Relaxed crystal structures

KCuZrS3 (Cmcm), relaxed in PBE:
{"group": "Cmcm", "cell": {"a": 3.764, "b": 14.348, "c": 9.825}, "sites": [["K", "4c", 0, 0.7453, 0.25], ["Cu", "4c", 0, 0.4675, 0.25], ["Zr", "4a", 0, 0, 0], ["S", "4c", 0, 0.0641, 0.25], ["S", "8f", 0, 0.3807, 0.0543]]}

AgCuS (Cmme), relaxed in r2SCAN:
{"group": "Cmme", "cell": {"a": 6.946, "b": 8.492, "c": 4.128}, "sites": [["Ag", "4c", 0, 0, 0], ["Cu", "4e", 0.25, 0.25, 0], ["S", "4g", 0, 0.25, 0.3125]]}

CuAuS (Cmme), relaxed in r2SCAN:
{"group": "Cmme", "cell": {"a": 7.15, "b": 8.097, "c": 4.318}, "sites": [["Au", "4c", 0, 0, 0], ["Cu", "4e", 0.25, 0.25, 0], ["S", "4g", 0, 0.25, 0.2971]]}

KCu3S2 (C2/m), relaxed in PBE:
{"group": "C2/m", "cell": {"a": 14.639, "b": 3.913, "c": 8.376, "beta": 113.41}, "sites": [["K", "4i", 0.1343, 0, 0.0436], ["Cu", "4i", 0.0659, 0, 0.4109], ["Cu", "4i", 0.5944, 0, 0.639], ["Cu", "4i", 0.6901, 0, 0.4153], ["S", "4i", 0.5223, 0, 0.2419], ["S", "4i", 0.1925, 0, 0.6914]]}

Cu2SnS2 (P-3m1), relaxed in r2SCAN:
{"group": "P-3m1", "cell": {"a": 3.928, "c": 6.775}, "sites": [["Sn", "1a", 0, 0, 0], ["Cu", "2d", "1/3", "2/3", 0.622], ["S", "2d", "1/3", "2/3", 0.2707]]}

Cu2SiSeS2 (Imm2), relaxed in r2SCAN:
{"group": "Imm2", "cell": {"a": 3.745, "b": 11.052, "c": 5.372}, "sites": [["Si", "2a", 0, 0, 0], ["Cu", "4d", 0, 0.3252, 0.0604], ["Se", "2b", 0, 0.5, 0.7744], ["S", "4d", 0, 0.1632, 0.7969]]}

CuAuS (Cmcm), relaxed in r2SCAN:
{"group": "Cmcm", "cell": {"a": 3.929, "b": 7.006, "c": 8.091}, "sites": [["Au", "4a", 0, 0, 0], ["Cu", "4c", 0, 0.5024, 0.25], ["S", "4c", 0, 0.829, 0.25]]}

Ag3CuS2 (Pmmn), relaxed in r2SCAN:
{"group": "Pmmn", "origin": 2, "cell": {"a": 4.111, "b": 8.106, "c": 7.285}, "sites": [["Cu", "2a", 0.25, 0.25, 0.2241], ["Ag", "2b", 0.25, 0.75, 0.249], ["Ag", "4e", 0.25, 0.5053, 0.7155], ["S", "2a", 0.25, 0.25, 0.5412], ["S", "2b", 0.25, 0.75, 0.9081]]}

BaCu2S2 (I4/mmm), relaxed in PBE:
{"group": "I4/mmm", "cell": {"a": 3.913, "c": 12.638}, "sites": [["Ba", "2a", 0, 0, 0], ["Cu", "4d", 0, 0.5, 0.25], ["S", "4e", 0, 0, 0.3609]]}

AgCuSnS3 (Cc), relaxed in r2SCAN:
{"group": "Cc", "cell": {"a": 6.824, "b": 12.023, "c": 6.789, "beta": 108.22}, "sites": [["Sn", "4a", 0, 0.091, 0], ["Ag", "4a", -0.0246, 0.4157, -0.0001], ["Cu", "4a", -0.0148, 0.7531, -0.0247], ["S", "4a", 0.3673, 0.1009, 0.1039], ["S", "4a", 0.3765, 0.4117, 0.1111], ["S", "4a", 0.3386, 0.7419, 0.1234]]}
